Relaxed crystal structures

LaV3O9 (P21/m), relaxed in HSE06:
{"group": "P2_1/m", "cell": {"a": 5.023, "b": 9.49, "c": 7.401, "beta": 99.56}, "sites": [["La", "2e", 0.0784, 0.25, -0.0014], ["V", "2e", 0.7268, 0.25, 0.3441], ["V", "4f", 0.4374, 0.5728, 0.301], ["O", "2e", 0.0495, 0.25, 0.3475], ["O", "2e", 0.6092, 0.25, 0.1226], ["O", "2e", 0.7227, 0.25, 0.7223], ["O", "4f", 0.2193, 0.0085, 0.1482], ["O", "4f", 0.2956, 0.1093, 0.7847], ["O", "4f", 0.397, 0.5939, 0.5625]]}

RhVO4 (I41md), relaxed in HSE06:
{"group": "I4_1md", "cell": {"a": 6.459, "c": 5.753}, "sites": [["Rh", "4a", 0, 0, 0], ["V", "4a", 0, 0, 0.5187], ["O", "8b", 0, 0.3014, 0.981], ["O", "8b", 0, 0.3106, 0.5238]]}

RhVO4 (Cmcm), relaxed in HSE06:
{"group": "Cmcm", "cell": {"a": 5.527, "b": 8.391, "c": 6.199}, "sites": [["Rh", "4a", 0, 0, 0], ["V", "4c", 0, 0.3518, 0.25], ["O", "8f", 0, 0.2346, 0.0393], ["O", "8g", 0.2341, 0.9741, 0.25]]}

IrVO4 (Cmcm), relaxed in HSE06:
{"group": "Cmcm", "cell": {"a": 5.499, "b": 8.472, "c": 6.346}, "sites": [["Ir", "4a", 0, 0, 0], ["V", "4c", 0, 0.3499, 0.25], ["O", "8f", 0, 0.2317, 0.0453], ["O", "8g", 0.2304, 0.9707, 0.25]]}

IrVO4 (I41md), relaxed in HSE06:
{"group": "I4_1md", "cell": {"a": 6.315, "c": 6.105}, "sites": [["Ir", "4a", 0, 0, 0], ["V", "4a", 0, 0, 0.4962], ["O", "8b", 0, 0.3057, 0.9937], ["O", "8b", 0, 0.2995, 0.5051]]}
